Relaxed point defects in AgCuZnSiTe4 (I-4)

Each is one defect in a periodic cell, named by the atoms that it adds and removes. Nearby atoms may have rearranged, and its site needn't be the most stable one. Unless it was free, the lattice is the bulk crystal's, which may come from another functional.

Si in place of one Cu atom (Ag6Cu5Si7Te24Zn6, charge +3), relaxed in r2SCAN:
48
Lattice="3.0358 -9.1074 -6.1222 3.0358 9.1074 -6.1222 9.1074 -3.0358 6.1222" pbc="T T T"
Zn 5.924 -3.147 -9.215
Te 4.592 1.414 -7.675
Te 4.548 -4.743 -7.649
Te 7.589 -1.413 -7.647
Cu 6.056 -6.099 -6.113
Si 6.074 0.006 -6.119
Ag 3.027 3.041 -6.082
Ag 9.146 -3.07 -6.048
Te 4.658 -7.586 -4.586
Te 7.46 -4.611 -4.576
Te 13.543 -4.609 -4.607
Te 4.647 -1.509 -4.6
Te 10.861 -1.533 -4.564
Te 7.488 1.525 -4.569
Te 4.668 4.612 -4.581
Si 6.12 -8.992 -3.066
Zn 9.133 -6.096 -3.066
Zn 3.197 -5.939 -3.121
Si 12.127 -3.17 -3.083
Si 6.204 -3.033 -3.057
Zn 9.242 -0.118 -2.995
Zn 2.911 0.146 -3.03
Si 5.967 3.084 -3.025
Te 10.6 -10.507 -1.565
Te 4.567 -4.297 -1.562
Te 1.559 -1.645 -1.58
Te 10.625 1.65 -1.561
Te 7.603 4.395 -1.572
Te 7.654 -7.711 -1.506
Te 10.562 -4.419 -1.532
Te 7.625 -1.61 -1.519
Te 4.521 1.635 -1.535
Ag 6.045 -6.062 -0.097
Ag 12.105 -6.093 -0.065
Cu 9.164 -9.11 -0.003
Cu 9.057 -3.057 0.02
Cu 3.019 -2.998 0.005
Cu 9.096 3.008 -0.027
Ag 6.032 -0.021 0.052
Te 7.679 -4.574 1.532
Te 10.424 -1.514 1.516
Te 7.707 1.539 1.535
Te 10.51 -7.61 1.564
Te 4.358 -1.529 1.607
Si 9.112 -6.057 3.042
Si 9.062 0.004 3.048
Zn 6.08 -3.03 3.056
Ag 9.105 -3.058 6.073

Zn in place of one Cu atom (Ag12Cu11Si12Te48Zn13, charge +1), relaxed in r2SCAN:
96
Lattice="-9.1074 -9.1074 -6.1222 9.1074 -9.1074 -6.1222 6.0716 -6.0716 12.2444" pbc="T T T"
Te 1.65 -16.675 -10.711
Zn 0.049 -15.127 -9.223
Te 1.546 -19.65 -7.715
Te -4.561 -13.522 -7.666
Te 1.507 -13.509 -7.671
Ag 3.049 -15.175 -6.154
Cu 6.069 -12.154 -6.133
Cu 0.001 -12.14 -6.119
Ag 3.037 -9.114 -6.123
Te 4.708 -19.723 -4.573
Te -1.386 -13.627 -4.57
Te 4.686 -13.641 -4.575
Te 7.458 -10.655 -4.584
Te -4.701 -10.637 -4.572
Te 1.383 -10.642 -4.57
Te -1.385 -7.573 -4.579
Te 4.697 -7.574 -4.569
Te 1.434 -16.685 -4.519
Si 6.067 -15.185 -3.067
Zn 9.075 -12.187 -3.09
Zn 3.032 -12.148 -3.069
Si -6.047 -9.066 -3.08
Si 0.003 -9.1 -3.063
Si 6.056 -9.142 -3.082
Zn -3.025 -6.063 -3.069
Zn 3.046 -6.062 -3.053
Zn 3.093 -18.268 -3.028
Si -0.032 -15.152 -3.037
Zn -3.044 -12.123 -3.049
Te 4.544 -22.627 -1.55
Te 7.608 -13.812 -1.551
Te -1.528 -10.486 -1.551
Te 1.543 -7.723 -1.557
Te 7.582 -7.674 -1.598
Te -1.527 -4.418 -1.553
Te -1.535 -16.557 -1.529
Te 4.534 -16.56 -1.544
Te 1.541 -13.806 -1.549
Te 4.527 -10.486 -1.55
Te -4.517 -7.727 -1.549
Ag 6.075 -18.22 0
Cu 3.035 -15.184 0.011
Cu 9.108 -15.19 -0.002
Ag -0.004 -12.15 -0.002
Ag 6.05 -12.162 -0.033
Cu -3.026 -9.114 0.002
Cu 3.027 -9.106 -0.002
Zn 9.113 -9.113 0.001
Ag 0.001 -6.083 -0.007
Ag 6.061 -6.063 0.032
Cu 3.038 -3.039 -0.002
Te 4.416 -19.748 1.549
Te 1.65 -10.608 1.544
Te 1.652 -4.535 1.541
Te 1.657 -16.678 1.561
Te 7.724 -16.677 1.552
Te -1.648 -13.685 1.555
Te 4.418 -13.678 1.553
Te 10.49 -13.699 1.553
Te 7.674 -10.641 1.599
Te -1.653 -7.609 1.551
Te 4.4 -7.605 1.554
Si 3.045 -18.208 3.071
Si 9.121 -18.203 3.058
Zn 0.005 -15.175 3.071
Zn 6.074 -15.178 3.059
Zn 12.169 -15.18 3.065
Si 9.146 -12.167 3.084
Si -3.016 -12.149 3.069
Si 3.036 -12.134 3.06
Zn 0.003 -9.107 3.059
Zn 6.032 -9.054 3.101
Si 3.028 -6.061 3.069
Te 4.581 -16.829 4.576
Te 10.655 -16.825 4.568
Te 1.505 -13.517 4.571
Te 7.577 -13.517 4.573
Te -1.492 -10.757 4.572
Te 4.579 -10.762 4.574
Te 10.651 -10.761 4.588
Te 1.504 -7.455 4.573
Te 4.578 -4.687 4.57
Ag 3.032 -15.183 6.117
Cu 12.152 -12.152 6.127
Cu 0.005 -12.141 6.117
Cu 6.075 -12.143 6.125
Ag 3.036 -9.114 6.122
Ag 9.107 -9.113 6.138
Cu 6.064 -6.068 6.131
Ag 3.049 -3.064 6.159
Te 1.381 -10.646 7.674
Te 7.454 -10.648 7.679
Te 4.69 -7.576 7.67
Si 6.077 -9.104 9.184
Te 7.617 -7.73 10.691
Ag 6.072 -6.083 12.232

Zn in place of one Ag atom (Ag11Cu12Si12Te48Zn13, charge +1), relaxed in r2SCAN:
96
Lattice="-9.1074 -9.1074 -6.1222 9.1074 -9.1074 -6.1222 6.0716 -6.0716 12.2444" pbc="T T T"
Te 1.605 -16.712 -10.748
Zn -0.041 -15.156 -9.187
Te 1.495 -19.603 -7.672
Te -4.592 -13.489 -7.666
Te 1.496 -13.542 -7.69
Cu 0.013 -18.205 -6.117
Ag -3.05 -15.156 -6.131
Ag 3.052 -15.16 -6.112
Cu 0.006 -12.156 -6.129
Cu -6.078 -12.109 -6.104
Cu 6.104 -12.129 -6.131
Te 1.403 -16.707 -4.567
Te -1.374 -13.645 -4.574
Te 4.717 -13.609 -4.576
Te -4.659 -10.643 -4.572
Te 1.379 -10.648 -4.574
Te 7.509 -10.598 -4.625
Te -1.371 -7.562 -4.571
Te 4.672 -7.554 -4.578
Te 4.689 -19.742 -4.541
Si 0.013 -15.173 -3.059
Si 6.082 -15.163 -3.063
Zn 9.153 -12.164 -3.074
Zn 3.037 -12.135 -3.068
Si -6.071 -9.148 -3.071
Si 0.007 -9.104 -3.062
Si 6.082 -9.052 -3.073
Zn -3.037 -6.087 -3.071
Zn 3.052 -18.198 -3.042
Zn -3 -12.144 -3.047
Zn 3.03 -6.048 -3.044
Te 1.55 -13.792 -1.555
Te 7.624 -13.773 -1.567
Te 4.577 -10.481 -1.584
Te -4.567 -7.734 -1.569
Te 1.554 -7.731 -1.556
Te 4.578 -22.676 -1.498
Te -1.516 -16.561 -1.547
Te 4.545 -16.537 -1.545
Te -1.53 -10.478 -1.543
Te 7.616 -7.709 -1.542
Te -1.538 -4.432 -1.547
Ag 0.018 -18.228 -0.007
Ag 6.071 -18.199 0.005
Cu -3.027 -15.181 -0.004
Cu 3.029 -15.177 0.011
Cu 9.117 -15.164 -0.005
Ag 0.013 -12.144 -0.007
Ag 6.081 -12.139 0.001
Cu -3.061 -9.118 0.001
Cu 3.063 -9.114 -0.019
Ag 0.007 -6.091 -0.004
Te 4.405 -19.728 1.548
Te 7.731 -16.662 1.548
Te 4.42 -13.672 1.548
Te 1.67 -10.601 1.537
Te -1.67 -7.609 1.541
Te 4.433 -7.61 1.545
Te 1.668 -4.55 1.537
Te 1.636 -16.665 1.564
Te -1.638 -13.688 1.551
Te 10.508 -13.686 1.571
Te 7.741 -10.601 1.553
Zn 0.022 -9.085 3.039
Si 3.03 -18.19 3.072
Si 9.098 -18.22 3.05
Zn 6.074 -15.164 3.062
Zn 12.122 -15.22 3.078
Zn 0.031 -15.136 3.076
Si -2.984 -12.142 3.072
Si 3.055 -12.123 3.058
Si 9.122 -12.138 3.068
Zn 6.091 -9.097 3.062
Si 3.06 -6.075 3.06
Te 10.628 -16.851 4.581
Te 4.588 -16.831 4.569
Te 1.524 -13.506 4.58
Te 7.575 -13.503 4.579
Te 10.678 -10.774 4.576
Te -1.484 -10.735 4.572
Te 4.589 -10.749 4.57
Te 1.51 -7.441 4.567
Te 4.587 -4.684 4.569
Zn -3.033 -15.175 6.12
Ag 3.056 -15.175 6.115
Ag 9.095 -15.182 6.117
Cu -0.022 -12.152 6.106
Cu 12.158 -12.161 6.133
Cu 6.082 -12.121 6.138
Ag 3.019 -9.128 6.118
Ag 3.036 -3.048 6.124
Te 1.366 -10.669 7.671
Te 7.45 -10.6 7.703
Te 4.672 -7.561 7.665
Si 6.028 -9.09 9.196
Te 7.574 -7.669 10.749

One Cu vacancy (Ag12Cu11Si12Te48Zn12, charge -1), relaxed in r2SCAN:
95
Lattice="-9.1074 -9.1074 -6.1222 9.1074 -9.1074 -6.1222 6.0716 -6.0716 12.2444" pbc="T T T"
Te 1.657 -16.689 -10.696
Zn -0.049 -15.245 -9.145
Te 1.503 -13.561 -7.663
Te -4.553 -13.534 -7.657
Te 1.436 -19.444 -7.65
Ag -2.969 -15.236 -6.192
Cu 0.002 -12.172 -6.119
Cu 6.054 -12.151 -6.111
Ag 3.023 -9.139 -6.113
Ag 9.094 -9.123 -6.115
Ag 2.974 -15.266 -6.036
Te 4.647 -19.717 -4.58
Te 1.229 -16.769 -4.581
Te -1.386 -13.659 -4.557
Te 4.664 -13.662 -4.573
Te -4.668 -10.652 -4.589
Te 1.365 -10.657 -4.556
Te 7.426 -10.646 -4.563
Te -1.388 -7.569 -4.568
Te 4.659 -7.566 -4.586
Zn 2.963 -18.165 -3.103
Zn -3.04 -12.162 -3.066
Si -6.074 -9.143 -3.065
Si -0.006 -9.106 -3.05
Si 6.071 -9.063 -3.058
Zn -3.049 -6.073 -3.054
Zn 3.043 -6.059 -3.05
Si 0.04 -15.172 -3.044
Si 6.068 -15.165 -3.044
Zn 3.047 -12.134 -3.046
Zn 9.153 -12.072 -3.013
Te 4.52 -16.561 -1.557
Te 4.551 -10.488 -1.554
Te -4.555 -7.719 -1.557
Te 4.529 -22.635 -1.548
Te -1.539 -16.536 -1.543
Te 1.548 -13.771 -1.522
Te 7.598 -13.768 -1.545
Te -1.554 -10.481 -1.544
Te 7.663 -7.86 -1.528
Te 1.539 -7.726 -1.544
Te -1.545 -4.417 -1.546
Ag 12.049 -12.087 -0.076
Ag 6.051 -18.218 -0.001
Cu 3.04 -15.179 0.011
Cu 9.099 -15.161 -0.001
Ag -0.013 -12.129 0.013
Cu -3.065 -9.104 0.007
Cu 3.056 -9.105 0.004
Ag -0.003 -6.073 0.011
Cu 3.035 -3.048 0.001
Ag 6.122 -12.074 0.075
Te 7.719 -16.679 1.543
Te 4.43 -13.664 1.543
Te 7.857 -10.55 1.529
Te 4.417 -19.768 1.56
Te 1.653 -16.68 1.556
Te -1.676 -13.671 1.555
Te 10.476 -13.661 1.559
Te 1.656 -10.595 1.556
Te -1.669 -7.605 1.558
Te 4.443 -7.599 1.552
Te 1.645 -4.525 1.566
Zn 6.145 -9.149 3.026
Si 3.039 -18.223 3.063
Si 9.084 -18.227 3.068
Zn -0.015 -15.176 3.058
Zn 6.072 -15.179 3.057
Zn 12.112 -15.166 3.056
Si -3.063 -12.126 3.059
Si 3.045 -12.138 3.06
Si 9.061 -12.135 3.071
Zn -0.005 -9.098 3.064
Si 3.044 -6.072 3.056
Te 4.589 -16.848 4.563
Te 10.632 -16.847 4.568
Te 7.559 -13.55 4.589
Te 1.5 -13.52 4.567
Te -1.508 -10.759 4.569
Te 4.585 -10.756 4.561
Te 10.633 -10.769 4.573
Te 1.496 -7.443 4.572
Te 4.542 -4.673 4.586
Ag 3.049 -15.185 6.098
Cu -0.012 -12.149 6.12
Cu 6.067 -12.143 6.124
Cu 12.131 -12.145 6.121
Ag 3.03 -9.116 6.114
Ag 9.098 -9.105 6.114
Cu 6.051 -6.065 6.121
Te 1.372 -10.643 7.671
Te 7.449 -10.642 7.681
Te 4.673 -7.564 7.679
Si 6.061 -9.105 9.186
Te 7.608 -7.733 10.693

Cu in place of one Zn atom (Ag12Cu13Si12Te48Zn11, charge -1), relaxed in r2SCAN:
96
Lattice="-9.1074 -9.1074 -6.1222 9.1074 -9.1074 -6.1222 6.0716 -6.0716 12.2444" pbc="T T T"
Ag 0.02 -18.199 -12.217
Te 1.615 -16.632 -10.649
Cu 0.004 -15.176 -9.184
Te 1.51 -19.583 -7.682
Te 1.458 -13.558 -7.723
Te -4.561 -13.52 -7.678
Ag 3.013 -15.157 -6.154
Cu 0.012 -12.167 -6.151
Cu 6.069 -12.137 -6.119
Ag 3.036 -9.114 -6.108
Te 4.68 -19.713 -4.57
Te 1.373 -16.716 -4.589
Te -1.388 -13.648 -4.588
Te 4.679 -13.645 -4.581
Te 1.366 -10.656 -4.579
Te -4.691 -10.648 -4.574
Te 7.451 -10.641 -4.566
Te -1.39 -7.574 -4.576
Te 4.698 -7.576 -4.568
Zn 3.018 -18.205 -3.066
Si 0 -15.177 -3.075
Si 6.065 -15.171 -3.062
Zn -3.043 -12.154 -3.08
Zn 3.036 -12.139 -3.066
Zn 9.116 -12.123 -3.058
Si -6.089 -9.076 -3.098
Si 0.002 -9.108 -3.067
Zn -3.046 -6.069 -3.06
Zn 3.062 -6.069 -3.061
Si 6.1 -9.086 -3.03
Te -1.531 -16.557 -1.552
Te 4.537 -16.563 -1.551
Te 1.538 -13.801 -1.56
Te 7.615 -13.797 -1.558
Te -1.542 -10.491 -1.559
Te 4.534 -10.493 -1.559
Te -4.54 -7.726 -1.556
Te 1.54 -7.726 -1.558
Te 7.655 -7.689 -1.605
Te -1.536 -4.412 -1.551
Te 4.54 -22.624 -1.539
Cu 3.05 -21.228 0.022
Ag 6.039 -18.233 0.028
Cu 3.031 -15.186 -0.002
Cu 9.105 -15.18 0.004
Ag -0.007 -12.152 -0.01
Ag 6.067 -12.149 -0.007
Cu -3.046 -9.113 -0.007
Cu 3.037 -9.111 -0.006
Cu 9.08 -9.101 -0.029
Ag -0.005 -6.082 -0.005
Ag 6.084 -6.111 -0.037
Cu 3.039 -3.039 -0.008
Te 1.648 -10.607 1.546
Te 7.724 -10.602 1.539
Te 4.419 -7.609 1.547
Te 1.65 -4.533 1.546
Te 4.45 -19.793 1.599
Te 1.642 -16.672 1.553
Te 7.725 -16.682 1.552
Te -1.663 -13.675 1.556
Te 4.415 -13.683 1.551
Te 10.488 -13.677 1.553
Te -1.663 -7.611 1.551
Si 3.056 -18.235 3.026
Si 9.083 -18.226 3.098
Zn -0.005 -15.178 3.063
Zn 6.074 -15.192 3.059
Zn 12.147 -15.164 3.077
Si -3.037 -12.132 3.073
Si 3.033 -12.145 3.061
Si 9.103 -12.135 3.062
Zn -0.006 -9.11 3.063
Zn 6.084 -9.101 3.058
Si 3.032 -6.075 3.055
Te 4.572 -16.842 4.559
Te 10.649 -16.823 4.57
Te 1.488 -13.512 4.576
Te 7.572 -13.528 4.57
Te -1.499 -10.756 4.584
Te 4.574 -10.758 4.565
Te 10.65 -10.768 4.574
Te 1.498 -7.455 4.572
Te 4.572 -4.699 4.565
Ag 3.031 -15.19 6.103
Cu -0.014 -12.156 6.148
Cu 6.069 -12.145 6.118
Ag 3.029 -9.117 6.131
Ag 9.106 -9.116 6.121
Cu 6.069 -6.076 6.124
Ag 3.031 -3.04 6.11
Te 7.451 -10.65 7.675
Te 1.37 -10.638 7.687
Te 4.685 -7.568 7.677
Si 6.076 -9.104 9.185
Te 7.601 -7.722 10.698
